Relaxed structures from a DFT study of NO adsorbed on dried amorphous SiO2, with strained, exposed Si and 1.4 free OH per nm²

They can include metastable forms and reference structures, such as a clean host or a free molecule. Learned potentials proposed many of the starting structures, and made any amorphous part.

A slab (H8NO59Si29, net moment 1 μB), relaxed in r2SCAN+rVV10 with the first 34 atoms held:
97
Lattice="12.0481 0 0 -0.1842 12.0409 0 0 0 27" pbc="T T F"
H 6.495 8.504 5
H 1.397 2.37 5.221
H 5.891 4.253 5.189
H 11.44 11.547 5.236
O 0.269 11.591 5.618
O 0.771 2.226 5.933
O 8.161 3.645 6.092
H 10.633 4.226 6.212
Si 6.606 3.958 6.436
Si 6.571 8.685 6.449
Si 0.771 0.764 6.654
O 7.192 10.182 6.744
H 2.94 4.14 6.884
Si 9.444 3.98 7.027
O 5.941 2.668 7.147
O 7.549 7.546 7.092
O 5.076 8.57 7.086
O 2.237 0.405 7.21
O 6.488 5.182 7.481
O 9.145 0.083 7.704
O 11.695 0.874 7.784
O 9.067 5.368 7.81
O 3.884 10.753 7.875
O 9.703 2.679 7.951
Si 7.654 6.183 7.968
Si 7.948 10.878 8
Si 3.326 0.06 8.346
Si 10.2 1.178 8.301
Si 4.285 9.267 8.312
O 8.806 9.659 8.647
O 2.967 8.441 8.835
O 6.863 11.426 9.101
O 5.329 9.28 9.562
O 2.308 11.819 9.685
Si 2.977 4.295 8.354
O 3.067 5.887 8.528
Si 5.341 2.505 8.634
O 4.487 1.139 8.653
O 4.333 3.696 8.993
O 1.744 3.642 9.207
O 7.393 6.402 9.552
Si 2.856 7.043 9.606
O 6.589 2.646 9.653
O 10.468 1.077 9.869
O 1.401 6.8 10.28
Si 9.108 9.526 10.278
O 9.173 3.247 10.537
O 4.088 7.131 10.672
O 10.524 10.165 10.73
Si 7.071 11.626 10.681
Si 7.739 2.517 10.756
Si 1.374 3.325 10.767
O 9.009 7.996 10.786
O 8.12 0.938 10.852
Si 10.46 2.3 10.92
O 11.814 3.159 10.884
Si 7.737 7.002 11.014
Si 5.051 8.424 10.957
O 7.951 10.338 11.085
Si 2.031 0.295 11.162
O 2.095 1.934 11.23
O 6.451 7.864 11.528
O 0.314 11.913 11.496
O 5.795 11.933 11.644
O 1.782 4.631 11.68
Si 1.204 6.169 11.767
N 5.006 4.744 11.904
O 4.322 9.394 12.015
Si 11.34 10.758 12.009
O 7.239 2.963 12.2
O 8.08 5.9 12.152
O 10.211 1.599 12.336
O 2.827 11.64 12.255
O 11.741 6.117 12.357
O 0.226 9.556 12.562
O 1.946 7.309 12.688
O 4.807 4.969 13.012
Si 3.612 10.44 13.026
O 10.259 11.33 13.142
Si 9.335 0.522 13.228
Si 6.262 0.086 13.279
O 7.696 11.717 13.316
Si 1.204 8.58 13.421
Si 7.546 2.646 13.764
Si 8.261 5.692 13.771
O 2.474 9.562 13.869
O 4.858 11.176 13.865
O 6.261 1.58 13.992
Si 11.412 6.351 13.957
O 9.804 6.139 14.118
O 8.829 1.74 14.256
O 7.854 4.169 14.284
O 0.093 7.786 14.37
H 7.262 7.573 14.461
O 7.242 6.626 14.606
O 0.119 5.258 14.886
H 11.743 4.407 15.01

A slab (H8NO59Si29, net moment 1 μB), relaxed in r2SCAN+rVV10 with the first 34 atoms held:
97
Lattice="12.0481 0 0 -0.1842 12.0409 0 0 0 27" pbc="T T F"
H 6.495 8.504 5
H 1.397 2.37 5.221
H 5.891 4.253 5.189
H 11.44 11.547 5.236
O 0.269 11.591 5.618
O 0.771 2.226 5.933
O 8.161 3.645 6.092
H 10.633 4.226 6.212
Si 6.606 3.958 6.436
Si 6.571 8.685 6.449
Si 0.771 0.764 6.654
O 7.192 10.182 6.744
H 2.94 4.14 6.884
Si 9.444 3.98 7.027
O 5.941 2.668 7.147
O 7.549 7.546 7.092
O 5.076 8.57 7.086
O 2.237 0.405 7.21
O 6.488 5.182 7.481
O 9.145 0.083 7.704
O 11.695 0.874 7.784
O 9.067 5.368 7.81
O 3.884 10.753 7.875
O 9.703 2.679 7.951
Si 7.654 6.183 7.968
Si 7.948 10.878 8
Si 3.326 0.06 8.346
Si 10.2 1.178 8.301
Si 4.285 9.267 8.312
O 8.806 9.659 8.647
O 2.967 8.441 8.835
O 6.863 11.426 9.101
O 5.329 9.28 9.562
O 2.308 11.819 9.685
Si 2.983 4.296 8.356
O 3.074 5.888 8.524
Si 5.342 2.503 8.633
O 4.484 1.141 8.65
O 4.34 3.698 9.006
O 1.75 3.647 9.208
O 6.6 2.627 9.641
O 7.391 6.404 9.552
Si 2.863 7.041 9.608
O 10.457 1.073 9.87
O 1.409 6.794 10.283
Si 9.112 9.526 10.275
O 9.171 3.24 10.545
O 4.098 7.124 10.668
O 10.529 10.164 10.718
Si 7.068 11.62 10.683
Si 7.734 2.516 10.76
Si 1.377 3.324 10.768
O 9.015 7.996 10.784
O 8.116 0.934 10.886
Si 10.463 2.297 10.919
O 11.816 3.157 10.873
Si 7.738 7.009 11.011
Si 5.05 8.422 10.957
O 7.957 10.338 11.085
Si 2.029 0.296 11.16
O 2.103 1.934 11.218
O 6.457 7.875 11.525
O 0.309 11.918 11.484
O 5.788 11.918 11.642
O 1.788 4.627 11.683
Si 1.209 6.165 11.771
O 4.313 9.39 12.013
Si 11.338 10.762 12
O 8.069 5.897 12.142
O 7.207 2.987 12.185
O 10.228 1.593 12.336
O 2.82 11.638 12.255
O 11.745 6.106 12.36
O 0.227 9.563 12.553
O 1.94 7.311 12.691
Si 3.603 10.436 13.024
O 10.245 11.326 13.125
Si 9.317 0.516 13.207
Si 6.253 0.077 13.277
O 7.684 11.702 13.324
Si 1.196 8.583 13.418
Si 7.523 2.653 13.745
Si 8.252 5.691 13.762
O 2.466 9.562 13.87
O 4.849 11.171 13.865
O 6.249 1.577 13.976
N 0.514 1.959 14.015
Si 11.404 6.355 13.957
O 9.793 6.145 14.106
O 8.811 1.746 14.22
O 7.843 4.17 14.277
O 0.077 7.797 14.36
H 7.266 7.574 14.464
O 7.227 6.625 14.592
O 0.108 5.281 14.906
O 11.973 2.243 14.959
H 11.748 4.423 15.042

A slab (H8NO59Si29, net moment 1 μB), relaxed in r2SCAN+rVV10 with the first 34 atoms held:
97
Lattice="12.0481 0 0 -0.1842 12.0409 0 0 0 27" pbc="T T F"
H 6.495 8.504 5
H 1.397 2.37 5.221
H 5.891 4.253 5.189
H 11.44 11.547 5.236
O 0.269 11.591 5.618
O 0.771 2.226 5.933
O 8.161 3.645 6.092
H 10.633 4.226 6.212
Si 6.606 3.958 6.436
Si 6.571 8.685 6.449
Si 0.771 0.764 6.654
O 7.192 10.182 6.744
H 2.94 4.14 6.884
Si 9.444 3.98 7.027
O 5.941 2.668 7.147
O 7.549 7.546 7.092
O 5.076 8.57 7.086
O 2.237 0.405 7.21
O 6.488 5.182 7.481
O 9.145 0.083 7.704
O 11.695 0.874 7.784
O 9.067 5.368 7.81
O 3.884 10.753 7.875
O 9.703 2.679 7.951
Si 7.654 6.183 7.968
Si 7.948 10.878 8
Si 3.326 0.06 8.346
Si 10.2 1.178 8.301
Si 4.285 9.267 8.312
O 8.806 9.659 8.647
O 2.967 8.441 8.835
O 6.863 11.426 9.101
O 5.329 9.28 9.562
O 2.308 11.819 9.685
Si 2.986 4.295 8.356
O 3.077 5.887 8.521
Si 5.343 2.502 8.633
O 4.483 1.142 8.65
O 4.344 3.699 9.007
O 1.756 3.641 9.21
O 6.603 2.62 9.638
O 7.392 6.403 9.552
Si 2.865 7.04 9.605
O 10.454 1.071 9.87
O 1.409 6.792 10.276
Si 9.112 9.524 10.274
O 9.168 3.239 10.547
O 4.099 7.122 10.666
O 10.529 10.162 10.717
Si 7.067 11.618 10.684
Si 7.732 2.514 10.762
Si 1.374 3.322 10.767
O 9.015 7.994 10.783
O 8.116 0.932 10.895
Si 10.461 2.297 10.918
O 11.812 3.159 10.857
Si 7.738 7.007 11.012
Si 5.05 8.42 10.956
O 7.958 10.336 11.084
Si 2.028 0.292 11.161
O 2.096 1.931 11.228
O 6.457 7.874 11.524
O 0.308 11.915 11.488
O 5.786 11.914 11.641
O 1.783 4.626 11.683
Si 1.204 6.165 11.764
O 4.311 9.386 12.012
Si 11.335 10.759 12.001
O 8.067 5.896 12.144
O 7.198 2.989 12.182
O 10.234 1.595 12.337
O 11.737 6.112 12.343
O 2.82 11.634 12.254
O 0.222 9.562 12.559
O 1.936 7.31 12.686
Si 3.602 10.431 13.025
O 10.243 11.329 13.124
Si 9.314 0.519 13.203
Si 6.251 0.074 13.277
O 7.683 11.701 13.325
Si 1.192 8.579 13.419
Si 7.516 2.655 13.742
Si 8.255 5.69 13.764
Si 11.409 6.347 13.945
O 2.464 9.558 13.87
O 4.847 11.167 13.865
O 6.243 1.576 13.973
N 0.454 2.37 13.958
O 9.798 6.139 14.102
O 8.805 1.749 14.213
O 0.804 1.342 14.321
O 7.833 4.171 14.275
O 0.074 7.789 14.361
H 7.314 7.58 14.509
O 7.237 6.629 14.598
H 11.887 4.351 14.837
O 0.128 5.268 14.874

A slab (H8NO59Si29, net moment 1 μB), relaxed in r2SCAN+rVV10 with the first 34 atoms held:
97
Lattice="12.0481 0 0 -0.1842 12.0409 0 0 0 27" pbc="T T F"
H 6.495 8.504 5
H 1.397 2.37 5.221
H 5.891 4.253 5.189
H 11.44 11.547 5.236
O 0.269 11.591 5.618
O 0.771 2.226 5.933
O 8.161 3.645 6.092
H 10.633 4.226 6.212
Si 6.606 3.958 6.436
Si 6.571 8.685 6.449
Si 0.771 0.764 6.654
O 7.192 10.182 6.744
H 2.94 4.14 6.884
Si 9.444 3.98 7.027
O 5.941 2.668 7.147
O 7.549 7.546 7.092
O 5.076 8.57 7.086
O 2.237 0.405 7.21
O 6.488 5.182 7.481
O 9.145 0.083 7.704
O 11.695 0.874 7.784
O 9.067 5.368 7.81
O 3.884 10.753 7.875
O 9.703 2.679 7.951
Si 7.654 6.183 7.968
Si 7.948 10.878 8
Si 3.326 0.06 8.346
Si 10.2 1.178 8.301
Si 4.285 9.267 8.312
O 8.806 9.659 8.647
O 2.967 8.441 8.835
O 6.863 11.426 9.101
O 5.329 9.28 9.562
O 2.308 11.819 9.685
Si 2.981 4.295 8.355
O 3.071 5.887 8.524
Si 5.342 2.505 8.634
O 4.484 1.142 8.651
O 4.337 3.698 9.005
O 1.748 3.641 9.206
O 6.596 2.638 9.644
O 7.39 6.405 9.551
Si 2.863 7.041 9.606
O 10.463 1.075 9.869
O 1.407 6.796 10.279
Si 9.113 9.526 10.275
O 9.171 3.242 10.545
O 4.098 7.123 10.667
O 10.529 10.164 10.723
Si 7.07 11.621 10.682
Si 7.735 2.516 10.759
Si 1.372 3.324 10.765
O 9.015 7.995 10.784
O 8.117 0.936 10.868
Si 10.46 2.296 10.922
O 11.812 3.159 10.877
Si 7.738 7.008 11.011
Si 5.05 8.421 10.956
O 7.957 10.338 11.084
Si 2.031 0.294 11.162
O 2.092 1.933 11.228
O 6.456 7.872 11.527
O 0.317 11.907 11.5
O 5.793 11.92 11.644
O 1.786 4.628 11.679
Si 1.207 6.166 11.766
O 4.313 9.387 12.013
Si 11.339 10.753 12.009
O 8.068 5.895 12.141
O 7.214 2.976 12.191
O 10.222 1.591 12.336
O 2.834 11.645 12.251
O 11.743 6.111 12.353
O 0.218 9.546 12.562
O 1.944 7.308 12.687
Si 3.608 10.438 13.023
O 10.253 11.323 13.136
Si 9.329 0.517 13.22
Si 6.26 0.075 13.278
O 7.693 11.706 13.32
Si 1.199 8.575 13.426
Si 7.532 2.646 13.751
Si 8.252 5.686 13.76
O 2.459 9.575 13.862
O 4.856 11.167 13.866
O 6.255 1.572 13.984
Si 11.403 6.348 13.951
O 9.792 6.144 14.104
O 8.818 1.741 14.236
O 7.851 4.165 14.277
O 0.083 7.78 14.367
H 7.228 7.558 14.452
O 7.221 6.61 14.592
O 0.099 5.25 14.883
H 11.716 4.402 15.005
O 4.37 7.637 15.229
N 3.362 7.162 15.495
